Relaxed point defects in Cd2Zn2PBrSe2 (P2221)

Each is one defect in a periodic cell, named by the atoms that it adds and removes. Nearby atoms may have rearranged, and its site needn't be the most stable one. Unless it was free, the lattice is the bulk crystal's, which may come from another functional.

One Cd vacancy (Br8Cd15P8Se16Zn16), relaxed in r2SCANh:
63
Lattice="0 0 11.807 0 11.9879 0 -11.6905 0 -5.9035" pbc="T T T"
Se -11.643 7.583 -4.432
Zn -10.35 3.065 -3.192
Cd -6.966 11.911 -3.096
Cd -7.269 5.974 -3.004
Zn -10.265 8.957 -2.849
Br -8.749 1.651 -1.555
P -5.841 10.334 -1.553
Se -11.664 4.348 -1.517
Se -5.808 4.341 -1.522
Se -8.715 7.582 -1.514
P -11.599 10.291 -1.527
Zn -7.093 8.923 -0.243
Zn -1.285 8.867 -0.125
Zn -1.286 3.092 0.032
Cd -10.189 5.98 -0.046
Cd -4.349 5.98 -0.045
Cd -10.582 11.974 -0.044
Cd -4.811 11.973 -0.044
Zn -7.094 3.036 0.154
P -11.602 1.667 1.439
Se -8.717 4.377 1.424
Se -2.885 4.359 1.426
Se -11.665 7.613 1.425
Se -5.809 7.617 1.433
Br -2.907 10.302 1.424
P -5.841 1.626 1.463
P -0.08 1.744 1.456
Br -8.748 10.308 1.465
Zn -4.515 3.02 2.716
Zn -10.268 3.004 2.758
Cd -0.939 11.839 2.789
Cd -7.27 5.984 2.914
Cd -1.46 5.98 2.934
Cd -6.967 0.05 3.007
Zn -10.349 8.895 3.099
Zn -4.574 8.933 3.13
Br -2.817 1.609 4.341
Se -11.643 4.379 4.341
Br -8.831 1.648 4.449
Se -5.804 4.34 4.375
Se -8.72 7.604 4.397
Se -2.906 7.617 4.393
P -5.838 10.345 4.415
Zn -1.26 8.947 5.662
Zn -7.15 8.994 5.741
Cd -10.183 5.98 5.859
Cd -4.358 5.979 5.858
Cd -4.67 11.974 5.858
Zn -7.15 2.966 5.975
Zn -1.259 3.012 6.053
P -5.838 1.615 7.301
Se -2.905 4.342 7.322
Se -8.72 4.356 7.319
Se -5.805 7.618 7.341
Br -8.829 10.314 7.268
Br -2.819 10.35 7.375
Zn -4.573 3.028 8.585
Cd -1.461 5.98 8.782
Cd -0.945 0.118 8.927
Zn -4.518 8.939 9
Br -2.907 1.657 10.293
Se -2.887 7.601 10.289
P -0.08 10.215 10.258
